Relaxed structures from a DFT study of the etch step (*Si)3Si• + Cl2(g) → (*Si)3SiCl + Cl(g) (the dangling bond taking Cl from Cl2) on Si(111), with one H on each top Si atom

They can include metastable forms, forms that only their symmetry keeps from distorting, and reference structures, such as a clean host or a free molecule. Many lattices were held, and may come from another functional. Learned potentials proposed many of the starting structures, and made any amorphous part.

A slab (2 Cl, 17 H and 54 Si atoms, net moment 1 μB), relaxed in r2SCAN+rVV10 with the first 27 atoms held:
73
Lattice="11.531 0 0 -5.7655 9.9861 0 0 0 27.5" pbc="T T F"
H 1.922 1.11 6
H 5.765 1.11 6
H 9.609 1.11 6
H 0 4.438 6
H 3.844 4.438 6
H 7.687 4.438 6
H -1.922 7.767 6
H 1.922 7.767 6
H 5.766 7.767 6
Si 1.922 1.11 7.496
Si 5.765 1.11 7.496
Si 9.609 1.11 7.496
Si 0 4.438 7.496
Si 3.844 4.438 7.496
Si 7.687 4.438 7.496
Si -1.922 7.767 7.496
Si 1.922 7.767 7.496
Si 5.766 7.767 7.496
Si 0 0 8.28
Si 3.844 0 8.28
Si 7.687 0 8.28
Si -1.922 3.329 8.28
Si 1.922 3.329 8.28
Si 5.766 3.329 8.28
Si -3.844 6.657 8.28
Si 0 6.657 8.28
Si 3.844 6.657 8.28
Si 0.014 0.009 10.601
Si 7.677 0.003 10.625
Si 1.919 3.344 10.64
Si 5.759 3.324 10.628
Si 9.6 3.332 10.629
Si 3.841 6.649 10.624
Si -0.005 6.657 10.64
Si 7.687 6.651 10.627
Si -1.908 9.975 10.64
Si 3.85 8.881 11.34
Si -0.006 2.216 11.392
Si 3.837 2.214 11.414
Si 7.681 2.219 11.419
Si -1.925 5.545 11.432
Si 5.762 5.542 11.411
Si -3.849 8.874 11.391
Si 1.918 5.569 11.456
Si 0.019 8.862 11.464
Si 3.882 8.899 13.645
Si -0.025 2.188 13.727
Si -3.883 8.87 13.726
Si 3.823 2.195 13.766
Si 7.666 2.216 13.771
Si -1.929 5.545 13.787
Si 1.902 5.539 13.83
Si 5.76 5.537 13.763
Si -0.011 8.872 13.838
Si 1.889 1.09 14.516
Si 9.583 1.08 14.497
Si -0.027 4.378 14.534
Si 3.839 4.417 14.518
Si 7.679 4.433 14.541
Si -1.984 7.777 14.528
Si 5.726 7.761 14.499
Si 5.75 1.114 14.562
Si 1.577 7.565 15.002
H 2.743 8.225 15.653
H 9.611 1.029 15.989
H 1.879 1.08 16.009
H -0.049 4.265 16.018
H 7.673 4.433 16.034
H -2.1 7.813 16.012
H 5.7 7.808 15.992
H 5.749 1.144 16.054
Cl 3.878 4.407 16.6
Cl 0.58 7.003 16.776

A slab (2 Cl, 17 H and 54 Si atoms, net moment 1 μB), relaxed in r2SCAN+rVV10 with the first 27 atoms held:
73
Lattice="11.531 0 0 -5.7655 9.9861 0 0 0 27.5" pbc="T T F"
H 1.922 1.11 6
H 5.765 1.11 6
H 9.609 1.11 6
H 0 4.438 6
H 3.844 4.438 6
H 7.687 4.438 6
H -1.922 7.767 6
H 1.922 7.767 6
H 5.766 7.767 6
Si 1.922 1.11 7.496
Si 5.765 1.11 7.496
Si 9.609 1.11 7.496
Si 0 4.438 7.496
Si 3.844 4.438 7.496
Si 7.687 4.438 7.496
Si -1.922 7.767 7.496
Si 1.922 7.767 7.496
Si 5.766 7.767 7.496
Si 0 0 8.28
Si 3.844 0 8.28
Si 7.687 0 8.28
Si -1.922 3.329 8.28
Si 1.922 3.329 8.28
Si 5.766 3.329 8.28
Si -3.844 6.657 8.28
Si 0 6.657 8.28
Si 3.844 6.657 8.28
Si 3.843 0.002 10.62
Si 7.691 0.001 10.629
Si 11.529 0 10.627
Si -1.922 3.328 10.628
Si 1.923 3.329 10.631
Si 5.765 3.333 10.633
Si -3.844 6.658 10.625
Si -0.003 6.656 10.625
Si 3.844 6.656 10.634
Si 0.001 2.219 11.414
Si 3.845 2.216 11.411
Si 7.687 2.22 11.415
Si -1.924 5.547 11.412
Si 1.919 5.549 11.415
Si 5.769 5.552 11.425
Si -3.841 8.878 11.401
Si -0.002 8.877 11.398
Si 3.845 8.875 11.424
Si -3.84 8.882 13.745
Si -0.015 8.886 13.745
Si 0.002 2.22 13.764
Si 3.844 2.218 13.765
Si 7.689 2.22 13.765
Si -1.923 5.547 13.762
Si 1.92 5.544 13.773
Si 5.77 5.554 13.786
Si 3.854 8.878 13.781
Si 1.923 1.108 14.523
Si 5.767 1.11 14.525
Si 9.611 1.114 14.531
Si -0.003 4.437 14.53
Si 3.846 4.434 14.47
Si 7.692 4.437 14.535
Si -1.925 7.767 14.517
Si 1.908 7.775 14.492
Si 5.785 7.776 14.536
H 1.921 1.096 16.018
H 5.77 1.091 16.02
H 9.612 1.121 16.026
H -0.009 4.436 16.025
H 7.707 4.43 16.029
H -1.925 7.776 16.012
H 1.83 7.817 16.002
H 5.847 7.808 16.025
Cl 3.342 6.73 17.234
Cl 4.779 5.784 18.297

A slab (2 Cl, 17 H and 54 Si atoms, net moment 1 μB), relaxed in r2SCAN+rVV10 with the first 27 atoms held:
73
Lattice="11.531 0 0 -5.7655 9.9861 0 0 0 27.5" pbc="T T F"
H 1.922 1.11 6
H 5.765 1.11 6
H 9.609 1.11 6
H 0 4.438 6
H 3.844 4.438 6
H 7.687 4.438 6
H -1.922 7.767 6
H 1.922 7.767 6
H 5.766 7.767 6
Si 1.922 1.11 7.496
Si 5.765 1.11 7.496
Si 9.609 1.11 7.496
Si 0 4.438 7.496
Si 3.844 4.438 7.496
Si 7.687 4.438 7.496
Si -1.922 7.767 7.496
Si 1.922 7.767 7.496
Si 5.766 7.767 7.496
Si 0 0 8.28
Si 3.844 0 8.28
Si 7.687 0 8.28
Si -1.922 3.329 8.28
Si 1.922 3.329 8.28
Si 5.766 3.329 8.28
Si -3.844 6.657 8.28
Si 0 6.657 8.28
Si 3.844 6.657 8.28
Si 0 0.002 10.627
Si 3.845 -0.001 10.626
Si 7.688 0.001 10.628
Si -1.92 3.327 10.629
Si 1.924 3.329 10.633
Si 5.763 3.327 10.632
Si -3.844 6.659 10.62
Si 0 6.662 10.625
Si 3.845 6.657 10.63
Si 0.003 2.219 11.421
Si 3.843 2.215 11.423
Si 7.688 2.219 11.415
Si -1.922 5.55 11.399
Si 5.771 5.549 11.409
Si 1.92 5.55 11.413
Si -3.843 8.875 11.403
Si 0.001 8.879 11.413
Si 3.845 8.876 11.414
Si -1.935 5.557 13.746
Si -3.844 8.872 13.747
Si 0.005 2.209 13.778
Si 3.844 2.211 13.784
Si 7.689 2.217 13.765
Si 1.925 5.553 13.77
Si 5.773 5.551 13.763
Si 0.002 8.879 13.762
Si 3.846 8.875 13.764
Si 1.925 1.09 14.536
Si 5.772 1.107 14.535
Si 9.608 1.106 14.53
Si -0.011 4.444 14.493
Si 3.852 4.439 14.455
Si 7.691 4.436 14.525
Si -1.922 7.77 14.518
Si 1.923 7.771 14.53
Si 5.77 7.768 14.524
H 1.927 1.025 16.026
H 5.781 1.099 16.029
H 9.604 1.103 16.025
H 7.704 4.444 16.02
H -0.088 4.492 16.001
H -1.929 7.763 16.013
H 1.921 7.773 16.025
H 5.779 7.773 16.018
Cl 1.674 3.758 17.214
Cl 3.258 3.022 18.233
